Relaxed structures from a DFT study of these cases:
- an O vacancy with 2 Al in place of 2 Hf beside it near the interface of monoclinic HfO2(001) on amorphous SiO2
- an O vacancy near the interface of monoclinic HfO2(001) on amorphous SiO2

They can include metastable forms and reference structures, such as a clean host or a free molecule. Learned potentials proposed many of the starting structures, and made any amorphous part.

A periodic cell (Al2Hf48O177Si39, charge -4), relaxed in r2SCAN:
266
Lattice="11.4649 0 0 0.1224 11.5557 0 0 0 26.6217" pbc="T T T"
O 10.573 1.77 0.126
O 0.51 4.119 0.113
O 2.885 8.643 0.103
O 7.933 8.784 0.085
O 3.491 11.31 0.093
O 1.201 6.723 0.203
O 6.133 4.195 0.303
O 2.734 2.268 0.444
O 9.579 5.307 0.512
O 0.58 9.296 0.532
O 7.441 0.244 0.564
Hf 5.692 11.399 0.722
O 5.413 7.007 0.819
Hf 3.488 6.767 1.025
Hf 9.993 9 1
Hf 7.738 4.465 1.266
Hf 9.156 0.751 1.384
Hf 0.817 2.22 1.431
Hf 4.729 3.175 1.404
Hf 0.104 5.568 1.6
Hf 2.43 10.096 1.579
O 1.191 0.266 1.748
O 3.611 4.863 1.744
Hf 6.824 7.955 1.697
O 8.219 2.642 1.76
O 5.908 9.721 1.899
O 10.635 7.357 2.005
O 5.465 1.426 2.348
O 10.13 10.636 2.385
O 7.74 6.138 2.487
O 0.925 3.919 2.589
O 3.343 8.361 2.56
O 10.51 1.73 2.672
O 8.615 8.637 2.73
O 6.278 3.996 2.836
O 1.748 6.324 2.768
O 3.905 10.962 2.769
O 8.095 0.496 3.246
O 3.518 2.829 3.225
O 10.315 5.108 3.237
O 1.286 9.747 3.271
O 5.917 7.576 3.52
Hf 0.269 0.145 3.618
Hf 7.192 2.265 3.678
Hf 2.617 4.627 3.714
Hf 9.519 6.942 3.732
Hf 4.88 9.351 3.76
Hf 4 1.042 4.056
Hf 10.954 3.245 4.114
Hf 1.784 7.964 4.108
Hf 8.723 10.293 4.097
Hf 6.343 5.67 4.199
O 2.055 0.651 4.52
O 8.878 2.988 4.514
O 4.345 5.397 4.464
O 6.701 9.998 4.477
O 11.249 7.545 4.565
O 5.906 1.317 5.032
O 1.401 3.605 5.129
O 8.253 5.923 5.136
O 3.661 8.249 5.129
O 10.577 10.576 5.053
O 11.204 1.472 5.377
O 6.641 3.792 5.394
O 2.074 6.07 5.397
O 8.988 8.382 5.393
O 4.439 10.71 5.358
O 3.656 2.032 5.936
O 10.553 4.352 5.945
O 1.38 8.972 5.898
O 8.316 11.323 5.913
O 5.98 6.594 6.064
Hf 1.653 1.709 6.302
Hf 8.55 4.029 6.334
Hf 6.336 10.935 6.308
Hf 3.938 6.359 6.37
Hf 10.881 8.619 6.358
Hf 9.953 0.381 6.718
Hf 5.38 2.747 6.722
Hf 3.12 9.655 6.715
Hf 0.802 5.027 6.788
Hf 7.737 7.338 6.813
O 4.402 4.526 7.11
O 6.776 9.122 7.132
O 2.168 11.431 7.071
O 9.039 2.226 7.166
O 11.35 6.843 7.251
O 6.269 1.034 7.653
O 1.689 3.323 7.705
O 4.021 7.989 7.701
O 10.911 10.26 7.662
O 8.623 5.632 7.775
O 4.83 10.505 7.933
O 0.134 1.242 8.019
O 7.067 3.606 7.991
O 2.485 5.914 8.02
O 9.382 8.185 8.059
O 1.966 9.26 8.424
O 8.821 0.043 8.515
O 4.36 2.433 8.566
O 11.201 4.673 8.651
O 6.719 7.029 8.684
Hf 7.964 1.847 8.914
Hf 1.127 11.075 8.917
Hf 3.365 4.219 8.962
Hf 5.646 8.789 8.974
Hf 10.283 6.508 9.088
Hf 4.749 0.57 9.261
Hf 0.257 2.841 9.411
Hf 7.137 5.197 9.426
Hf 9.36 9.823 9.431
Hf 2.504 7.597 9.455
O 2.791 0.186 9.573
O 5.131 4.862 9.849
O 7.361 9.532 9.789
O 9.707 2.331 9.93
O 0.545 7.106 9.99
O 2.09 3.219 10.231
O 4.462 7.55 10.177
O 11.251 10.156 10.238
O 6.591 0.83 10.26
O 9.008 5.374 10.411
O 7.379 3.272 10.516
O 2.8 5.614 10.649
O 5.046 10.118 10.593
O 0.721 0.94 10.696
O 9.67 7.958 10.722
O 2.199 8.948 10.992
O 4.272 1.491 11.109
O 8.959 10.965 11.194
Al 2.577 0.709 11.336
O 11.304 3.794 11.279
Hf 4.709 6.049 11.541
O 6.747 6.144 11.47
Hf 9.252 3.604 11.582
Hf 6.978 10.454 11.643
Hf 6.064 2.233 11.744
Hf 0.176 8.402 11.706
Hf 10.681 0.076 11.88
Al 3.659 9.8 11.862
Hf 1.664 4.423 11.957
Hf 8.406 7.069 12.331
O 4.901 3.891 12.409
O 7.555 8.802 12.474
O 9.546 1.72 12.781
O 4.022 8.165 12.753
O 11.002 9.917 12.764
O 7.138 0.7 12.879
O 2.502 2.86 12.885
O 1.414 7.484 12.947
O 7.512 3.135 13.037
O 9.465 4.842 13.116
O 10.402 7.1 13.133
O 5.306 10.612 13.076
O 3.371 5.767 13.171
O 0.374 0.733 13.452
Si 3.96 3.1 13.491
O 0.638 5.022 13.518
Si 2.879 7.285 13.518
O 4.859 1.708 13.627
Si 8.153 1.767 13.612
Si 10.676 5.633 13.848
Si 4.956 0.145 14.218
O 7.926 6.756 14.302
O 1.59 10.005 14.414
Si 0.644 11.336 14.689
O 3.866 3.642 14.988
O 3.736 11.447 15.043
O 2.737 7.666 15.121
O 8.105 1.727 15.248
O 10.681 10.843 15.336
O 6.05 0.233 15.419
O 10.551 5.394 15.475
O 9.145 8.685 15.594
Si 1.809 8.902 15.583
Si 8.15 7.403 15.729
O 1.304 0.48 15.978
O 0.306 8.534 16.067
Si 10.433 9.464 16.132
Si 6.805 1.415 16.201
O 5.905 2.769 16.438
Si 4.545 3.677 16.426
O 6.751 7.857 16.397
Si 2.828 11.311 16.352
O 4.726 5.252 16.753
O 2.581 9.752 16.756
O 8.76 6.443 16.928
Si 10.166 5.661 17.008
O 3.463 3.123 17.497
O 3.423 0.48 17.608
O 4.528 7.788 17.643
O 7.179 0.828 17.671
O 11.339 6.557 17.684
O 10.148 9.845 17.673
Si 6.065 8.331 17.755
Si 4.085 6.239 17.87
O 6.358 9.909 17.867
O 2.483 6.12 18.013
O 10.043 4.415 18.095
Si 3.066 1.849 18.387
O 1.493 1.855 18.731
Si 1.059 6.346 18.744
Si 7.017 11.136 18.684
Si 10.034 10.511 19.113
O 10.801 0.306 19.211
O 4.794 5.737 19.244
O 6.597 7.679 19.163
O 8.449 10.789 19.394
Si 10.668 4.264 19.611
O 0.63 5.052 19.635
O 3.975 1.889 19.713
O 1.152 7.656 19.664
Si 0.35 1.422 19.791
O 5.892 11.455 19.799
O 10.911 2.731 20.042
Si 6.031 6.426 20.018
O 7.25 5.4 20.243
O 10.673 9.461 20.176
O 1.819 10.033 20.447
Si 4.786 0.853 20.648
Si 0.673 8.877 20.577
O 9.704 4.865 20.771
O 1.107 0.904 21.142
O 3.638 0.013 21.462
O 5.819 1.712 21.527
Si 8.255 5.018 21.458
O 5.412 6.822 21.469
Si 2.175 11.186 21.548
O 5.181 4.194 21.973
O 7.715 3.604 22.098
O 0.591 8.408 22.119
Si 6.218 3.013 22.384
Si 5.001 5.699 22.571
O 8.249 6.223 22.563
O 1.738 10.575 22.994
O 3.524 5.849 23.131
Si 0.757 9.322 23.449
O 6.02 5.822 23.813
O 6.062 2.494 23.907
Si 7.403 6.625 23.925
O 10.774 9.825 23.916
O 7.104 8.179 24.201
O 10.125 0.707 24.354
O 1.703 4.719 24.408
O 11.36 2.919 24.472
O 8.28 10.39 24.481
O 3.561 1.404 24.584
Si 3.216 5.193 24.607
O 1.351 8.416 24.626
O 10.694 5.426 24.752
Si 9.803 10.767 24.802
Si 4.804 2.427 24.924
O 4.138 3.888 24.887
Si 0.347 4.325 25.133
O 8.178 6.027 25.198
Si 11.177 1.533 25.254
Si 7.265 9.402 25.299
O 1.168 0.808 25.492
O 3.498 6.233 25.738
O 5.929 10.172 25.707
Si 9.692 6.197 25.759
Si 2.731 1.035 25.955
O 10.165 7.701 25.978
Si 1.386 8.214 26.232
O 5.239 1.851 26.378
O 9.973 10.722 26.406

A periodic cell (Al2Hf48O177Si39, charge -3, net moment 1 μB), relaxed in r2SCAN:
266
Lattice="11.4649 0 0 0.1224 11.5557 0 0 0 26.6217" pbc="T T T"
O 10.569 1.778 0.133
O 0.534 4.114 0.106
O 2.893 8.637 0.1
O 7.943 8.787 0.091
O 3.499 11.303 0.089
O 1.202 6.72 0.213
O 6.169 4.179 0.305
O 2.772 2.266 0.441
O 9.607 5.304 0.509
O 0.59 9.293 0.531
O 7.474 0.24 0.607
Hf 5.712 11.398 0.71
O 5.428 7.001 0.807
Hf 3.507 6.763 1.01
Hf 10.001 8.999 0.995
Hf 0.849 2.226 1.338
Hf 7.768 4.472 1.271
Hf 9.171 0.769 1.411
Hf 4.751 3.18 1.397
Hf 0.118 5.567 1.604
Hf 2.433 10.091 1.567
O 3.615 4.859 1.738
Hf 6.826 7.962 1.692
O 1.198 0.265 1.763
O 8.289 2.66 1.795
O 5.893 9.72 1.892
O 10.636 7.347 2.008
O 5.482 1.428 2.353
O 10.143 10.652 2.394
O 7.749 6.147 2.481
O 0.907 3.854 2.591
O 3.326 8.352 2.563
O 10.665 1.721 2.733
O 8.62 8.649 2.727
O 6.293 3.997 2.833
O 1.734 6.292 2.78
O 3.891 10.959 2.774
O 3.531 2.83 3.216
O 10.307 5.103 3.236
O 8.133 0.525 3.273
O 1.268 9.728 3.267
O 5.916 7.577 3.515
Hf 0.257 0.052 3.643
Hf 7.181 2.274 3.695
Hf 2.621 4.614 3.712
Hf 9.507 6.958 3.736
Hf 4.868 9.348 3.759
Hf 4 1.044 4.046
Hf 1.783 7.937 4.121
Hf 8.707 10.294 4.106
Hf 10.901 3.311 4.159
Hf 6.337 5.676 4.2
O 2.004 0.721 4.452
O 8.875 3.011 4.521
O 4.339 5.392 4.458
O 6.689 10.012 4.465
O 11.244 7.53 4.571
O 5.897 1.315 5.03
O 10.581 10.565 5.044
O 1.355 3.613 5.11
O 8.246 5.925 5.133
O 3.658 8.247 5.129
O 4.417 10.717 5.348
O 11.197 1.471 5.359
O 6.633 3.785 5.392
O 2.073 6.064 5.399
O 8.983 8.386 5.386
O 3.635 2.031 5.916
O 1.372 8.966 5.889
O 8.313 11.305 5.921
O 10.529 4.371 5.956
O 5.975 6.587 6.061
Hf 1.633 1.714 6.309
Hf 6.32 10.935 6.312
Hf 8.516 4.041 6.364
Hf 3.934 6.355 6.378
Hf 10.875 8.611 6.369
Hf 9.94 0.391 6.731
Hf 5.36 2.742 6.728
Hf 3.113 9.649 6.721
Hf 0.797 5.038 6.811
Hf 7.727 7.343 6.821
O 2.145 11.428 7.035
O 4.393 4.522 7.107
O 6.76 9.12 7.12
O 9.024 2.23 7.161
O 11.349 6.846 7.261
O 6.256 1.03 7.647
O 1.678 3.321 7.694
O 4.012 7.984 7.7
O 10.899 10.262 7.651
O 8.61 5.633 7.779
O 4.816 10.502 7.923
O 0.123 1.245 8.009
O 7.051 3.607 7.992
O 2.475 5.907 8.02
O 9.374 8.184 8.052
O 1.955 9.261 8.418
O 8.819 0.051 8.515
O 4.344 2.429 8.556
O 11.195 4.675 8.652
O 6.712 7.032 8.681
Hf 7.952 1.85 8.925
Hf 1.113 11.074 8.913
Hf 3.36 4.221 8.972
Hf 5.634 8.788 8.978
Hf 10.27 6.512 9.105
Hf 4.738 0.566 9.263
Hf 0.244 2.841 9.421
Hf 7.122 5.203 9.444
Hf 9.348 9.824 9.439
Hf 2.493 7.6 9.468
O 2.776 0.189 9.556
O 7.348 9.538 9.779
O 9.695 2.336 9.924
O 5.119 4.862 9.851
O 0.536 7.104 9.994
O 2.081 3.225 10.226
O 4.457 7.548 10.174
O 11.245 10.158 10.23
O 6.581 0.836 10.255
O 9.002 5.374 10.412
O 7.369 3.275 10.518
O 5.035 10.123 10.585
O 0.71 0.943 10.684
O 2.794 5.619 10.651
O 9.659 7.961 10.713
O 2.194 8.948 10.991
O 4.26 1.49 11.099
O 8.949 10.964 11.189
Al 2.567 0.705 11.332
O 11.296 3.786 11.282
O 6.736 6.141 11.466
Hf 9.242 3.602 11.593
Hf 4.694 6.056 11.555
Hf 6.967 10.456 11.644
Hf 0.164 8.399 11.714
Hf 6.052 2.235 11.75
Hf 10.675 0.079 11.882
Al 3.656 9.802 11.869
Hf 1.657 4.424 11.966
Hf 8.393 7.068 12.342
O 4.89 3.892 12.41
O 7.539 8.801 12.464
O 4.019 8.147 12.742
O 9.537 1.717 12.776
O 10.986 9.917 12.758
O 7.128 0.698 12.873
O 2.495 2.859 12.884
O 1.408 7.487 12.947
O 7.507 3.13 13.035
O 9.453 4.85 13.113
O 10.394 7.103 13.122
O 5.288 10.612 13.067
O 3.354 5.762 13.176
O 0.375 0.733 13.441
Si 3.951 3.099 13.497
O 0.625 5.026 13.512
Si 2.87 7.283 13.524
O 4.849 1.704 13.62
Si 8.146 1.76 13.613
Si 10.665 5.638 13.851
Si 4.949 0.142 14.22
O 7.927 6.763 14.304
O 1.585 10.011 14.407
Si 0.645 11.346 14.689
O 3.86 3.639 14.992
O 3.731 11.439 15.043
O 2.733 7.676 15.12
O 8.102 1.721 15.246
O 10.681 10.855 15.33
O 6.049 0.23 15.411
O 10.544 5.4 15.472
O 9.132 8.707 15.583
Si 1.798 8.91 15.581
Si 8.15 7.416 15.732
O 1.308 0.494 15.971
O 0.292 8.536 16.048
Si 10.425 9.476 16.125
Si 6.802 1.411 16.202
O 5.904 2.766 16.429
Si 4.547 3.678 16.43
O 6.745 7.856 16.392
Si 2.824 11.316 16.356
O 4.732 5.253 16.751
O 2.563 9.759 16.758
O 8.772 6.465 16.93
Si 10.171 5.671 17.01
O 3.468 3.125 17.504
O 3.426 0.483 17.606
O 4.53 7.789 17.646
O 7.175 0.826 17.67
O 11.354 6.558 17.676
O 10.151 9.849 17.668
Si 6.066 8.332 17.755
Si 4.092 6.238 17.871
O 6.362 9.909 17.863
O 2.492 6.117 18.012
O 10.044 4.424 18.094
Si 3.072 1.85 18.391
O 1.5 1.853 18.737
Si 1.069 6.343 18.742
Si 7.02 11.133 18.685
Si 10.037 10.512 19.11
O 10.806 0.305 19.21
O 4.804 5.735 19.244
O 6.605 7.679 19.16
O 8.453 10.79 19.392
Si 10.676 4.264 19.607
O 0.639 5.05 19.63
O 3.984 1.886 19.716
O 1.158 7.653 19.665
Si 0.353 1.421 19.793
O 5.895 11.447 19.802
O 10.914 2.732 20.04
Si 6.042 6.426 20.013
O 7.261 5.4 20.244
O 10.678 9.459 20.171
O 1.825 10.03 20.452
Si 4.792 0.847 20.649
Si 0.677 8.876 20.572
O 9.718 4.869 20.772
O 1.107 0.902 21.148
O 3.642 0.013 21.469
O 5.828 1.702 21.531
Si 8.27 5.015 21.453
O 5.427 6.818 21.47
Si 2.179 11.186 21.548
O 5.197 4.186 21.978
O 7.732 3.599 22.094
O 0.591 8.407 22.117
Si 6.237 3.005 22.375
Si 5.019 5.694 22.567
O 8.263 6.215 22.567
O 1.744 10.576 23.002
O 3.541 5.834 23.131
Si 0.769 9.317 23.445
O 6.029 5.821 23.819
O 6.088 2.491 23.906
Si 7.415 6.617 23.922
O 10.793 9.819 23.939
O 7.118 8.172 24.207
O 10.134 0.702 24.358
O 1.729 4.679 24.402
O 11.333 2.932 24.472
O 8.296 10.389 24.488
O 3.584 1.401 24.577
Si 3.236 5.177 24.601
O 1.36 8.403 24.623
O 10.73 5.452 24.755
Si 9.818 10.761 24.811
Si 4.833 2.421 24.918
O 4.166 3.882 24.916
Si 0.362 4.329 25.121
Si 11.17 1.545 25.25
O 8.195 6.024 25.201
Si 7.282 9.396 25.294
O 1.174 0.853 25.53
O 3.492 6.223 25.735
O 5.954 10.183 25.709
Si 9.707 6.202 25.756
Si 2.76 1.033 25.944
O 10.171 7.707 25.987
Si 1.393 8.207 26.225
O 5.263 1.837 26.376
O 9.984 10.729 26.419

A periodic cell (Al2Hf48O177Si39, charge +2), relaxed in r2SCAN:
266
Lattice="11.4649 0 0 0.1224 11.5557 0 0 0 26.6217" pbc="T T T"
O 10.505 1.837 0.118
O 0.538 4.082 0.065
O 2.91 8.645 0.116
O 7.953 8.826 0.111
O 3.459 11.321 0.106
O 1.21 6.734 0.232
O 6.168 4.154 0.308
O 2.802 2.296 0.522
O 9.65 5.31 0.531
O 0.613 9.311 0.537
O 7.472 0.25 0.64
Hf 5.702 11.393 0.651
O 5.495 6.992 0.781
Hf 3.578 6.778 0.939
Hf 10.015 9.017 0.974
Hf 0.799 2.24 1.219
Hf 7.774 4.501 1.241
Hf 9.146 0.788 1.404
Hf 4.735 3.188 1.37
Hf 0.147 5.59 1.579
Hf 2.426 10.101 1.563
Hf 6.846 8.005 1.68
O 1.21 0.317 1.8
O 8.325 2.696 1.824
O 3.616 4.9 1.758
O 5.854 9.732 1.895
O 10.658 7.366 2.028
O 5.491 1.463 2.377
O 10.156 10.7 2.43
O 0.928 3.786 2.546
O 7.774 6.176 2.481
O 3.307 8.358 2.598
O 8.635 8.684 2.736
O 10.838 1.76 2.759
O 6.314 4.041 2.829
O 3.866 10.972 2.808
O 1.677 6.286 2.852
O 3.551 2.856 3.235
O 10.343 5.126 3.248
O 8.166 0.57 3.301
O 1.268 9.742 3.311
O 5.922 7.6 3.522
Hf 0.235 0.008 3.659
Hf 7.164 2.305 3.67
Hf 2.641 4.628 3.683
Hf 9.523 6.984 3.712
Hf 4.854 9.357 3.752
Hf 3.997 1.065 4.019
Hf 10.882 3.365 4.144
Hf 1.792 7.94 4.144
Hf 8.697 10.316 4.098
Hf 6.349 5.702 4.16
O 1.959 0.785 4.442
O 8.877 3.047 4.527
O 4.343 5.426 4.469
O 6.679 10.059 4.463
O 11.249 7.574 4.611
O 5.886 1.319 5.047
O 1.322 3.646 5.097
O 8.246 5.941 5.136
O 10.579 10.555 5.088
O 3.668 8.257 5.191
O 11.174 1.484 5.37
O 6.617 3.788 5.387
O 2.083 6.087 5.433
O 8.966 8.404 5.394
O 4.388 10.722 5.383
O 3.618 2.061 5.908
O 8.313 11.317 5.949
O 10.518 4.413 5.979
O 1.398 8.982 6.002
O 5.992 6.594 6.078
Hf 1.624 1.754 6.278
Hf 8.5 4.08 6.333
Hf 3.968 6.387 6.34
Hf 6.314 10.973 6.287
Hf 10.868 8.66 6.36
Hf 9.935 0.438 6.718
Hf 5.353 2.739 6.688
Hf 0.781 5.091 6.759
Hf 7.737 7.365 6.786
Hf 3.139 9.678 6.774
O 4.379 4.533 7.107
O 6.721 9.125 7.103
O 2.183 11.472 7.123
O 9.019 2.278 7.169
O 11.36 6.898 7.29
O 6.251 1.065 7.666
O 1.657 3.399 7.681
O 10.924 10.311 7.709
O 8.618 5.682 7.798
O 4.032 7.969 7.796
O 0.125 1.308 8.005
O 7.034 3.655 7.989
O 2.485 5.97 8.04
O 4.812 10.535 7.955
O 9.379 8.239 8.054
O 8.85 0.133 8.527
O 4.29 2.411 8.539
O 11.211 4.771 8.683
O 6.698 7.057 8.729
O 2.107 9.338 8.697
Hf 7.917 1.901 8.892
Hf 3.367 4.215 8.883
Hf 5.696 8.819 8.932
Hf 1.139 11.157 8.942
Hf 10.282 6.575 9.082
Hf 4.726 0.572 9.287
Hf 0.133 2.911 9.351
Hf 7.149 5.219 9.413
Hf 2.536 7.499 9.419
Hf 9.408 9.912 9.362
O 7.408 9.65 9.677
O 2.749 0.25 9.793
O 5.097 4.896 9.841
O 9.656 2.439 9.92
O 0.574 7.274 10.025
O 2.089 3.148 10.188
O 6.557 0.86 10.26
O 11.32 10.191 10.294
O 8.993 5.426 10.416
O 7.339 3.309 10.53
O 4.423 7.71 10.466
O 5.116 10.134 10.549
O 2.769 5.582 10.614
O 0.639 1.109 10.65
O 9.631 8.02 10.725
Al 2.447 1.579 11.015
O 4.267 1.592 11.094
O 8.994 11.027 11.139
O 11.301 3.824 11.295
O 6.722 6.06 11.534
Hf 9.214 3.662 11.614
Hf 4.734 5.868 11.608
O 2.382 8.913 11.572
Hf 7.08 10.527 11.551
Hf 11.366 8.495 11.732
Hf 6.091 2.238 11.777
Hf 10.686 0.188 11.895
Hf 1.621 4.468 11.948
Al 4.345 9.163 11.862
O 7.382 8.769 12.31
Hf 8.339 7.07 12.357
O 4.844 3.81 12.498
O 1.858 7.845 12.471
O 2.449 2.696 12.663
O 7.143 0.711 12.849
O 9.57 1.745 12.826
O 10.829 9.999 12.776
O 7.55 3.141 13.042
O 4.358 7.796 13.036
O 5.183 10.474 12.96
O 9.491 4.996 13.061
O 3.2 5.624 13.133
O 10.449 7.269 13.158
O 0.564 0.674 13.326
O 0.674 5.383 13.375
Si 3.861 2.897 13.48
O 4.726 1.502 13.59
Si 2.978 7.149 13.595
Si 8.159 1.757 13.657
Si 10.663 5.776 13.874
Si 5.038 11.502 14.214
O 8.016 6.87 14.291
O 1.501 9.92 14.329
Si 0.697 11.342 14.643
O 3.614 3.441 14.938
O 2.38 7.515 15.027
O 3.77 11.074 15.058
O 6.096 0.082 15.291
O 8.054 1.677 15.261
O 10.686 11.004 15.252
O 10.599 5.427 15.446
Si 1.572 8.845 15.548
O 8.926 9.007 15.496
Si 8.172 7.578 15.728
O 1.423 0.448 15.877
O 11.496 8.557 15.9
Si 10.284 9.654 16.061
Si 6.724 1.294 16.176
O 5.743 2.602 16.264
Si 4.39 3.519 16.369
O 6.72 7.79 16.36
Si 2.832 11.143 16.373
O 4.607 5.098 16.621
O 2.383 9.61 16.731
O 8.982 6.737 16.869
Si 10.285 5.798 17.013
O 3.357 2.955 17.457
O 3.451 0.317 17.589
O 7.054 0.738 17.647
O 0.098 6.588 17.595
O 4.525 7.649 17.569
O 10.127 10.016 17.601
Si 6.03 8.259 17.734
Si 4.143 6.089 17.838
O 6.26 9.846 17.823
O 10.047 4.59 18.103
O 2.57 5.989 18.1
Si 3.029 1.682 18.386
O 1.462 1.602 18.708
Si 6.931 11.041 18.69
Si 1.16 6.341 18.786
O 4.984 5.562 19.112
O 6.612 7.629 19.119
Si 9.97 10.486 19.125
O 10.681 0.288 19.364
O 8.368 10.683 19.366
Si 10.688 4.307 19.61
O 3.962 1.795 19.681
O 0.639 5.095 19.67
O 1.256 7.674 19.671
Si 0.304 1.384 19.824
O 5.829 11.348 19.823
O 10.941 2.756 19.924
Si 6.1 6.351 19.972
O 10.649 9.347 20.062
O 7.345 5.391 20.271
O 1.75 10.088 20.468
Si 0.663 8.874 20.551
Si 4.762 0.792 20.665
O 9.765 4.831 20.832
O 1.062 0.95 21.208
O 5.394 6.751 21.384
O 3.598 0.019 21.52
O 5.825 1.663 21.502
Si 8.313 4.974 21.496
Si 2.128 11.219 21.582
O 5.207 4.145 21.974
O 7.745 3.558 22.111
O 0.548 8.425 22.106
Si 6.248 2.959 22.348
Si 5.023 5.662 22.521
O 8.303 6.16 22.633
O 1.695 10.595 23.039
O 3.546 5.797 23.104
Si 0.751 9.308 23.44
O 6.012 5.833 23.795
O 6.077 2.446 23.889
Si 7.416 6.583 23.94
O 10.784 9.777 24.006
O 7.151 8.149 24.233
O 10.145 0.686 24.342
O 11.234 2.984 24.426
O 1.742 4.64 24.392
O 8.289 10.413 24.517
O 3.544 1.422 24.593
Si 3.249 5.155 24.565
O 1.367 8.392 24.623
O 10.75 5.514 24.765
Si 9.818 10.757 24.82
Si 4.833 2.414 24.893
O 4.18 3.88 24.962
Si 0.349 4.351 25.069
Si 11.1 1.609 25.211
O 8.17 6.008 25.267
Si 7.291 9.386 25.281
O 1.137 1.078 25.694
O 3.483 6.216 25.709
O 5.955 10.168 25.718
Si 9.698 6.211 25.766
Si 2.775 1.09 25.981
O 10.158 7.717 26.028
Si 1.409 8.217 26.214
O 5.24 1.812 26.37
O 9.983 10.77 26.448
